Relaxed structures: P63/mmc AlTi4N3(0001) on F-43m BeSe(110)

10 cells of AlTi4N3(0001) on 4 of BeSe(110), with [1-100] along [001]; the film is strained by −0.1% and −2.1% in the plane and +0.8% along its normal. The learned potential PET-MAD placed the film on the substrate, for up to three pairs of terminations. DFT then relaxed up to 6 Å on each side of the interface, with the rest of the substrate held and the rest of the film rigid, and the same atoms of each slab alone.

The interface (10 Al, 40 Be, 30 N, 40 Se and 40 Ti atoms), relaxed in r2SCAN+rVV10:
160
Lattice="0 5.1555 0 -14.582 0 0 0 0 43.2" pbc="T T F"
Se -14.58 1.208 7.556
Se -10.934 1.208 7.556
Se -7.289 1.208 7.556
Se -3.643 1.208 7.556
Be -12.757 2.209 8.104
Be -9.112 2.209 8.104
Be -5.466 2.209 8.104
Be -1.821 2.209 8.104
Be -14.579 0.011 9.434
Be -10.934 0.011 9.434
Be -7.288 0.011 9.434
Be -3.643 0.011 9.434
Se -12.758 3.871 9.496
Se -9.112 3.871 9.496
Se -5.467 3.871 9.496
Se -1.821 3.871 9.496
Se -10.936 1.28 11.304
Se -7.29 1.28 11.304
Se -3.645 1.28 11.304
Se 0.001 1.28 11.304
Be -12.758 2.573 11.325
Be -9.112 2.573 11.325
Be -5.467 2.573 11.325
Be -1.821 2.573 11.325
Be -10.937 0 13.125
Be -7.291 0 13.125
Be -3.646 0 13.125
Be 0 0 13.125
Se -12.759 3.867 13.125
Se -9.114 3.867 13.125
Se -5.468 3.867 13.125
Se -1.823 3.867 13.125
Se -10.937 1.289 14.948
Se -7.291 1.289 14.948
Se -3.646 1.289 14.948
Se 0 1.289 14.948
Be -12.759 2.578 14.948
Be -9.114 2.578 14.948
Be -5.468 2.578 14.948
Be -1.823 2.578 14.948
Be -10.937 0 16.77
Be -7.291 0 16.77
Be -3.646 0 16.77
Be 0 0 16.77
Se -12.759 3.867 16.77
Se -9.114 3.867 16.77
Se -5.468 3.867 16.77
Se -1.823 3.867 16.77
Se -10.937 1.289 18.593
Se -7.291 1.289 18.593
Se -3.646 1.289 18.593
Se 0 1.289 18.593
Be -12.759 2.578 18.593
Be -9.114 2.578 18.593
Be -5.468 2.578 18.593
Be -1.823 2.578 18.593
Be -3.645 0.033 20.407
Se -12.761 3.835 20.42
Se -9.111 3.835 20.421
Se -5.468 3.905 20.414
Se -1.823 3.904 20.415
Be -10.936 5.085 20.361
Be -7.292 5.146 20.411
Be 0.001 5.146 20.411
Se -3.645 1.446 22.139
Se -10.936 1.107 22.192
Se -7.281 1.317 22.205
Se -0.01 1.316 22.205
Be -12.701 2.457 22.172
Be -9.172 2.457 22.173
Be -5.492 2.679 22.268
Be -1.798 2.679 22.269
Be -3.644 0.508 24.034
Be -10.938 0.045 24.177
Se -12.627 3.312 24.215
Se -9.249 3.31 24.215
Se -5.4 3.993 24.166
Se -1.892 3.991 24.166
Be -14.554 0.619 24.27
Be -7.313 0.622 24.27
Ti -10.938 2.234 26.1
Ti -13.868 2.204 26.231
Ti -8.007 2.204 26.231
Ti -5.099 2.187 26.186
Ti -2.195 2.187 26.186
Ti -3.647 4.73 26.178
Ti -12.427 4.824 26.221
Ti -9.448 4.824 26.221
Ti -6.537 4.814 26.322
Ti -0.757 4.814 26.322
N -12.405 1.383 27.328
N -9.47 1.383 27.328
N -10.938 3.944 27.319
N -3.647 1.332 27.36
N -6.551 1.358 27.404
N -0.743 1.358 27.403
N -13.861 3.929 27.369
N -8.015 3.929 27.369
N -5.089 3.884 27.393
N -2.204 3.884 27.393
Ti -10.938 0.505 28.544
Ti -13.845 0.474 28.587
Ti -8.031 0.474 28.587
Ti -5.096 0.473 28.58
Ti -2.197 0.473 28.58
Ti -6.573 3.048 28.601
Ti -0.721 3.048 28.601
Ti -12.386 3.08 28.57
Ti -9.49 3.08 28.57
Ti -3.647 3.059 28.591
N -13.845 2.207 29.845
N -10.938 2.207 29.835
N -8.031 2.207 29.845
N -12.389 4.782 29.847
N -9.487 4.782 29.847
N -5.105 2.196 29.852
N -2.188 2.196 29.852
N -6.563 4.779 29.854
N -3.647 4.773 29.857
N -0.73 4.779 29.854
Ti -12.397 1.343 31.105
Ti -9.48 1.343 31.105
Ti -6.564 1.343 31.105
Ti -3.647 1.343 31.105
Ti -0.731 1.343 31.105
Ti -13.855 3.921 31.105
Ti -10.938 3.921 31.105
Ti -8.022 3.921 31.105
Ti -5.106 3.921 31.105
Ti -2.189 3.921 31.105
N -13.852 0.478 32.31
N -10.936 0.478 32.31
N -8.019 0.478 32.31
N -5.103 0.478 32.31
N -2.187 0.478 32.31
N -12.394 3.056 32.31
N -9.478 3.056 32.31
N -6.561 3.056 32.31
N -3.645 3.056 32.31
N -0.728 3.056 32.31
Ti -13.852 2.192 33.474
Ti -10.936 2.192 33.474
Ti -8.02 2.192 33.474
Ti -5.103 2.192 33.474
Ti -2.187 2.192 33.474
Ti -12.394 4.77 33.474
Ti -9.478 4.77 33.474
Ti -6.561 4.77 33.474
Ti -3.645 4.77 33.474
Ti -0.729 4.77 33.474
Al -12.395 1.319 35.703
Al -9.479 1.319 35.703
Al -6.562 1.319 35.703
Al -3.646 1.319 35.703
Al -0.729 1.319 35.703
Al -13.853 3.897 35.703
Al -10.937 3.897 35.703
Al -8.02 3.897 35.703
Al -5.104 3.897 35.703
Al -2.188 3.897 35.703

The strained slab of P63/mmc AlTi4N3(0001) alone (10 Al, 30 N and 40 Ti atoms), relaxed in r2SCAN+rVV10:
80
Lattice="0 5.1555 0 -14.582 0 0 0 0 23.04" pbc="T T F"
Ti -13.854 2.193 6.798
Ti -10.937 2.193 6.798
Ti -8.021 2.193 6.798
Ti -5.104 2.193 6.798
Ti -2.188 2.193 6.798
Ti -12.395 4.771 6.798
Ti -9.479 4.77 6.798
Ti -6.563 4.771 6.798
Ti -3.646 4.771 6.798
Ti -0.73 4.77 6.798
N -12.395 1.329 7.931
N -9.479 1.329 7.931
N -6.563 1.329 7.931
N -3.646 1.329 7.931
N -0.73 1.329 7.931
N -13.854 3.907 7.931
N -10.937 3.907 7.931
N -8.021 3.907 7.931
N -5.104 3.907 7.931
N -2.188 3.907 7.931
Ti -13.854 0.463 9.148
Ti -10.937 0.463 9.148
Ti -8.021 0.463 9.148
Ti -5.105 0.463 9.148
Ti -2.188 0.463 9.148
Ti -12.396 3.041 9.148
Ti -9.479 3.041 9.148
Ti -6.563 3.041 9.148
Ti -3.646 3.041 9.148
Ti -0.73 3.041 9.148
N -13.854 2.181 10.423
N -10.938 2.181 10.423
N -8.021 2.181 10.423
N -5.105 2.181 10.423
N -2.188 2.181 10.423
N -12.396 4.758 10.423
N -9.479 4.758 10.423
N -6.563 4.758 10.423
N -3.647 4.758 10.423
N -0.73 4.758 10.422
Ti -12.396 1.321 11.67
Ti -9.48 1.321 11.67
Ti -6.564 1.321 11.67
Ti -3.647 1.321 11.67
Ti -0.731 1.321 11.67
Ti -13.855 3.898 11.67
Ti -10.938 3.898 11.67
Ti -8.022 3.898 11.67
Ti -5.105 3.898 11.67
Ti -2.189 3.898 11.67
N -13.852 0.455 12.875
N -10.935 0.455 12.875
N -8.019 0.455 12.875
N -5.103 0.455 12.875
N -2.186 0.455 12.875
N -12.394 3.033 12.875
N -9.477 3.033 12.875
N -6.561 3.033 12.875
N -3.645 3.033 12.875
N -0.728 3.033 12.875
Ti -13.852 2.169 14.039
Ti -10.936 2.169 14.039
Ti -8.019 2.169 14.039
Ti -5.103 2.169 14.039
Ti -2.187 2.169 14.039
Ti -12.394 4.747 14.039
Ti -9.478 4.747 14.039
Ti -6.561 4.747 14.039
Ti -3.645 4.747 14.039
Ti -0.728 4.747 14.039
Al -12.395 1.297 16.268
Al -9.478 1.297 16.268
Al -6.562 1.297 16.268
Al -3.646 1.297 16.268
Al -0.729 1.297 16.268
Al -13.853 3.875 16.268
Al -10.937 3.875 16.268
Al -8.02 3.875 16.268
Al -5.104 3.875 16.268
Al -2.187 3.875 16.268
